Relaxed structures: Pnma Ca3AsN(100) on Pm-3m Ca3PN(110)

1 cell of Ca3AsN(100) on 2 of Ca3PN(110), with [001] along [1-10]; the film is strained by −0.8% and −1.1% in the plane and +0.7% along its normal. The learned potential PET-MAD placed the film on the substrate, for up to three pairs of terminations. DFT then relaxed up to 6 Å on each side of the interface, with the rest of the substrate held and the rest of the film rigid, and the same atoms of each slab alone.

The interface (14 As, 84 Ca, 28 N and 14 P atoms), relaxed in r2SCAN+rVV10:
140
Lattice="0 6.6432 0 -9.3948 0 0 0 0 60.48" pbc="T T F"
Ca -7.052 5.434 7.459
Ca -2.354 5.434 7.459
Ca -4.7 3.083 8.494
Ca -0.003 3.083 8.494
N -7.05 3.471 8.52
N -2.353 3.471 8.52
P -4.705 6.525 8.806
P -0.007 6.525 8.806
Ca -7.047 1.42 9.983
Ca -2.349 1.42 9.983
Ca -7.047 4.696 10.487
Ca -2.349 4.696 10.487
Ca -4.698 0.044 11.886
Ca 0 0.044 11.886
P -4.704 3.273 11.949
P -0.007 3.273 11.949
N -7.048 6.624 11.876
N -2.351 6.624 11.876
Ca -7.046 1.661 13.53
Ca -2.349 1.661 13.53
Ca -7.046 4.982 13.53
Ca -2.349 4.982 13.53
P -4.697 0 15.191
P 0 0 15.191
N -7.046 3.322 15.191
Ca -4.697 3.322 15.191
N -2.349 3.322 15.191
Ca 0 3.322 15.191
Ca -7.046 1.661 16.852
Ca -2.349 1.661 16.852
Ca -7.046 4.982 16.852
Ca -2.349 4.982 16.852
N -7.046 0 18.512
Ca -4.697 0 18.512
N -2.349 0 18.512
Ca 0 0 18.512
P -4.697 3.322 18.512
P 0 3.322 18.512
Ca -7.046 1.661 20.173
Ca -2.349 1.661 20.173
Ca -7.046 4.982 20.173
Ca -2.349 4.982 20.173
P -4.697 0 21.834
P 0 0 21.834
N -7.046 3.322 21.834
Ca -4.697 3.322 21.834
N -2.349 3.322 21.834
Ca 0 3.322 21.834
Ca -7.046 1.661 23.495
Ca -2.349 1.661 23.495
Ca -7.046 4.982 23.495
Ca -2.349 4.982 23.495
P -4.7 3.293 25.035
Ca -4.697 0.241 25.127
P -0.004 3.334 25.136
Ca 0 6.473 25.162
N -7.046 6.621 25.159
N -2.351 6.622 25.157
Ca -6.735 4.806 26.624
Ca -2.657 4.803 26.624
Ca -7.243 1.503 26.939
Ca -2.153 1.501 26.941
Ca -9.393 3.692 28.279
P -4.697 6.619 28.275
N -7.046 3.343 28.425
N -2.349 3.339 28.425
P -0.001 0.073 28.53
Ca -4.696 2.958 28.511
Ca -6.826 5.231 29.866
Ca -2.565 5.222 29.872
Ca -7.32 1.894 30.274
Ca -2.069 1.884 30.266
As -4.695 3.367 31.632
N -7.046 0.034 31.726
N -2.343 0.032 31.727
Ca -9.391 6.382 31.692
Ca -4.692 0.309 31.754
As -0.002 3.348 31.872
Ca -6.857 4.824 33.21
Ca -2.531 4.822 33.211
Ca -7.227 1.497 33.599
Ca -2.159 1.498 33.6
As -4.694 0.023 34.97
Ca -4.691 3.109 35.106
N -7.039 3.354 35.07
N -2.347 3.352 35.072
Ca -9.388 3.592 35.058
As -9.391 0.042 35.172
Ca -6.871 5.211 36.538
Ca -2.508 5.211 36.539
Ca -7.205 1.889 36.935
Ca -2.175 1.889 36.937
As -4.692 3.365 38.327
N -7.039 0.032 38.421
N -2.34 0.032 38.423
Ca -9.386 6.442 38.39
Ca -4.689 0.263 38.45
As -9.387 3.341 38.51
Ca -6.872 4.818 39.906
Ca -2.508 4.817 39.907
Ca -7.206 1.497 40.302
Ca -2.175 1.497 40.304
As -4.692 0.019 41.695
Ca -4.69 3.121 41.817
N -7.039 3.354 41.788
N -2.343 3.353 41.789
Ca -9.387 3.585 41.758
As -9.391 0.043 41.878
Ca -6.871 5.211 43.273
Ca -2.508 5.211 43.274
Ca -7.205 1.889 43.67
Ca -2.175 1.889 43.672
As -4.692 3.365 45.062
Ca -9.386 6.442 45.125
N -7.039 0.032 45.156
N -2.34 0.032 45.158
Ca -4.689 0.263 45.185
As -9.387 3.341 45.245
Ca -6.872 4.818 46.641
Ca -2.508 4.817 46.641
Ca -7.206 1.497 47.037
Ca -2.175 1.497 47.039
As -4.693 0.041 48.371
Ca -4.69 3.135 48.5
N -7.032 3.34 48.495
N -2.349 3.34 48.495
Ca -9.387 3.54 48.515
As -9.389 0.082 48.59
Ca -6.904 5.264 49.902
Ca -2.477 5.263 49.903
Ca -7.133 1.931 50.462
Ca -2.247 1.932 50.463
As -4.689 3.465 51.62
As -9.391 3.523 51.692
Ca -9.389 0.121 51.853
N -7.011 6.538 51.876
N -2.374 6.537 51.877
Ca -4.691 0.371 51.97
Ca -7.008 4.643 53.018
Ca -2.379 4.644 53.021

The strained slab of Pnma Ca3AsN(100) alone (14 As, 42 Ca and 14 N atoms), relaxed in r2SCAN+rVV10:
70
Lattice="0 6.6432 0 -9.3948 0 0 0 0 35.84" pbc="T T F"
Ca -7.07 2.108 6.689
Ca -2.312 2.108 6.69
Ca -9.388 6.359 7.734
N -7.069 0.192 7.813
N -2.312 0.192 7.813
Ca -4.691 6.597 7.848
As -4.691 3.203 7.987
As -9.388 3.249 8.059
Ca -6.95 4.784 9.248
Ca -2.431 4.783 9.248
Ca -7.169 1.446 9.794
Ca -2.211 1.445 9.794
As -4.69 6.615 11.087
Ca -4.69 3.169 11.193
N -7.046 3.362 11.188
N -2.334 3.362 11.189
Ca -9.387 3.566 11.203
As -9.387 0.01 11.302
Ca -6.871 5.211 12.667
Ca -2.508 5.211 12.668
Ca -7.205 1.889 13.064
Ca -2.175 1.889 13.065
N -7.039 0.032 14.55
As -4.692 3.365 14.456
Ca -9.386 6.442 14.519
N -2.34 0.032 14.551
Ca -4.689 0.263 14.579
As -9.387 3.341 14.639
Ca -6.872 4.818 16.035
Ca -2.508 4.817 16.035
Ca -7.206 1.497 16.431
Ca -2.175 1.497 16.432
As -4.692 0.019 17.823
Ca -4.69 3.121 17.945
N -7.039 3.354 17.916
N -2.343 3.353 17.918
Ca -9.387 3.585 17.886
As -9.391 0.043 18.006
Ca -6.871 5.211 19.402
Ca -2.508 5.211 19.402
Ca -7.205 1.889 19.799
Ca -2.175 1.889 19.8
As -4.692 3.365 21.191
N -7.039 0.032 21.285
N -2.34 0.032 21.286
Ca -4.689 0.263 21.314
Ca -9.386 6.442 21.254
As -9.387 3.341 21.374
Ca -6.872 4.818 22.77
Ca -2.508 4.817 22.77
Ca -7.206 1.497 23.166
Ca -2.175 1.497 23.167
As -4.693 0.041 24.5
Ca -4.69 3.135 24.629
N -7.032 3.34 24.623
N -2.349 3.34 24.623
Ca -9.387 3.54 24.643
As -9.389 0.082 24.718
Ca -6.904 5.264 26.031
Ca -2.477 5.263 26.031
Ca -7.133 1.931 26.591
Ca -2.247 1.932 26.591
As -4.689 3.465 27.749
As -9.391 3.523 27.82
Ca -9.389 0.121 27.981
N -7.011 6.538 28.005
N -2.374 6.537 28.006
Ca -4.691 0.371 28.098
Ca -7.008 4.643 29.147
Ca -2.379 4.644 29.149

The interface (14 As, 84 Ca, 28 N and 14 P atoms), relaxed in r2SCAN+rVV10:
140
Lattice="0 6.6432 0 -9.3948 0 0 0 0 60.48" pbc="T T F"
Ca -7.052 5.434 7.42
Ca -2.354 5.434 7.42
Ca -4.7 3.083 8.455
Ca -0.003 3.083 8.455
N -7.05 3.471 8.481
N -2.353 3.471 8.481
P -4.705 6.525 8.767
P -0.007 6.525 8.767
Ca -7.047 1.42 9.944
Ca -2.349 1.42 9.944
Ca -7.047 4.696 10.448
Ca -2.349 4.696 10.448
Ca -4.698 0.044 11.848
Ca 0 0.044 11.848
N -7.048 6.624 11.837
N -2.351 6.624 11.837
P -4.704 3.273 11.91
P -0.007 3.273 11.91
Ca -7.046 1.661 13.491
Ca -2.349 1.661 13.491
Ca -7.046 4.982 13.491
Ca -2.349 4.982 13.491
P -4.697 0 15.152
P 0 0 15.152
N -7.046 3.322 15.152
Ca -4.697 3.322 15.152
N -2.349 3.322 15.152
Ca 0 3.322 15.152
Ca -7.046 1.661 16.813
Ca -2.349 1.661 16.813
Ca -7.046 4.982 16.813
Ca -2.349 4.982 16.813
N -7.046 0 18.474
Ca -4.697 0 18.474
N -2.349 0 18.474
Ca 0 0 18.474
P -4.697 3.322 18.474
P 0 3.322 18.474
Ca -7.046 1.661 20.134
Ca -2.349 1.661 20.134
Ca -7.046 4.982 20.134
Ca -2.349 4.982 20.134
P -4.697 0 21.795
P 0 0 21.795
N -7.046 3.322 21.795
Ca -4.697 3.322 21.795
N -2.349 3.322 21.795
Ca 0 3.322 21.795
Ca -7.046 1.661 23.456
Ca -2.349 1.661 23.456
Ca -7.046 4.982 23.456
Ca -2.349 4.982 23.456
P -4.698 3.291 25.004
Ca -4.697 0.237 25.093
P 0 3.328 25.108
Ca 0 6.473 25.124
N -7.043 6.622 25.128
N -2.351 6.622 25.128
Ca -6.732 4.806 26.602
Ca -2.66 4.801 26.6
Ca -7.231 1.506 26.906
Ca -2.163 1.501 26.908
Ca 0 3.692 28.234
P -4.697 6.622 28.275
N -7.047 3.346 28.406
N -2.346 3.345 28.406
P -9.394 0.071 28.507
Ca -4.697 2.974 28.52
Ca -6.847 5.226 29.853
Ca -2.547 5.225 29.854
Ca -7.336 1.891 30.248
Ca -2.057 1.89 30.248
As -4.694 3.366 31.627
N -7.047 0.039 31.715
N -2.345 0.039 31.715
Ca -4.696 0.32 31.715
Ca -9.394 6.388 31.7
As 0.001 3.354 31.864
Ca -6.846 4.835 33.203
Ca -2.546 4.837 33.205
Ca -7.217 1.511 33.585
Ca -2.174 1.514 33.583
As -4.696 0.029 34.964
Ca -9.393 3.604 35.028
Ca -4.696 3.116 35.111
N -7.04 3.365 35.069
N -2.351 3.365 35.07
As -9.394 0.055 35.164
Ca -6.878 5.221 36.542
Ca -2.514 5.221 36.543
Ca -7.211 1.899 36.939
Ca -2.181 1.9 36.94
As -4.698 3.375 38.331
N -7.046 0.042 38.425
N -2.346 0.042 38.426
Ca -9.393 6.452 38.394
Ca -4.695 0.273 38.454
As -9.393 3.352 38.514
Ca -6.879 4.828 39.91
Ca -2.514 4.827 39.91
Ca -7.212 1.507 40.306
Ca -2.182 1.507 40.308
As -4.698 0.029 41.699
Ca -4.696 3.131 41.821
N -7.045 3.364 41.791
N -2.349 3.363 41.793
Ca -9.394 3.595 41.762
As -0.002 0.053 41.882
Ca -6.878 5.221 43.277
Ca -2.514 5.221 43.278
Ca -7.211 1.899 43.674
Ca -2.181 1.9 43.675
As -4.698 3.375 45.066
Ca -9.393 6.452 45.129
N -7.046 0.042 45.16
N -2.346 0.042 45.161
Ca -4.695 0.273 45.189
As -9.393 3.352 45.249
Ca -6.879 4.828 46.645
Ca -2.514 4.827 46.645
Ca -7.212 1.507 47.041
Ca -2.182 1.507 47.042
As -4.655 0.017 48.46
Ca -4.706 3.175 48.536
N -7.048 3.327 48.493
N -2.356 3.372 48.479
Ca 0 3.584 48.499
As -9.39 0.043 48.587
Ca -6.937 5.206 49.922
Ca -2.217 1.675 50.091
Ca -2.458 5.019 50.267
Ca -7.175 1.834 50.47
As -4.705 3.375 51.649
As -0.048 3.437 51.672
Ca -4.704 0.146 51.932
N -7.055 6.427 51.907
Ca -0.044 6.561 51.95
N -2.363 0.378 51.975
Ca -7.032 4.515 53.029
Ca -2.35 2.293 53.103

The strained slab of Pnma Ca3AsN(100) alone (14 As, 42 Ca and 14 N atoms), relaxed in r2SCAN+rVV10:
70
Lattice="0 6.6432 0 -9.3948 0 0 0 0 35.84" pbc="T T F"
Ca -7.076 2.123 6.649
Ca -2.315 2.123 6.65
Ca -9.393 6.371 7.694
N -7.074 0.207 7.773
N -2.317 0.207 7.774
Ca -4.696 6.616 7.809
As -4.696 3.217 7.947
As -9.393 3.265 8.021
Ca -6.952 4.799 9.209
Ca -2.437 4.798 9.207
Ca -7.176 1.461 9.754
Ca -2.214 1.46 9.755
As -4.695 6.63 11.046
N -7.051 3.377 11.149
N -2.338 3.376 11.15
Ca -4.694 3.181 11.153
Ca -9.392 3.582 11.163
As -9.392 0.025 11.264
Ca -6.875 5.226 12.627
Ca -2.511 5.225 12.628
Ca -7.209 1.904 13.024
Ca -2.179 1.904 13.025
As -4.696 3.38 14.416
N -7.043 0.046 14.51
N -2.344 0.046 14.511
Ca -4.693 0.277 14.539
Ca -9.39 6.457 14.479
As -9.391 3.356 14.599
Ca -6.876 4.833 15.995
Ca -2.512 4.832 15.995
Ca -7.21 1.512 16.391
Ca -2.179 1.511 16.392
As -4.696 0.033 17.784
Ca -9.391 3.599 17.847
Ca -4.694 3.135 17.906
N -7.043 3.369 17.877
N -2.347 3.367 17.878
As 0 0.058 17.967
Ca -6.875 5.226 19.362
Ca -2.511 5.225 19.363
Ca -7.209 1.904 19.759
Ca -2.179 1.904 19.761
N -7.043 0.046 21.245
N -2.344 0.046 21.246
As -4.696 3.38 21.151
Ca -9.39 6.457 21.214
Ca -4.693 0.277 21.274
As -9.391 3.356 21.334
Ca -6.876 4.833 22.73
Ca -2.512 4.832 22.73
Ca -7.21 1.512 23.126
Ca -2.179 1.511 23.128
As -4.653 0.021 24.545
Ca -4.703 3.18 24.62
N -7.046 3.331 24.578
N -2.354 3.377 24.564
Ca -9.393 3.589 24.584
As -9.387 0.047 24.672
Ca -6.934 5.211 26.007
Ca -2.215 1.68 26.176
Ca -2.455 5.024 26.352
Ca -7.172 1.839 26.555
As -4.703 3.38 27.734
As -0.046 3.442 27.757
Ca -4.701 0.15 28.017
N -7.052 6.431 27.992
Ca -0.042 6.565 28.035
N -2.361 0.382 28.06
Ca -7.03 4.52 29.114
Ca -2.348 2.297 29.188
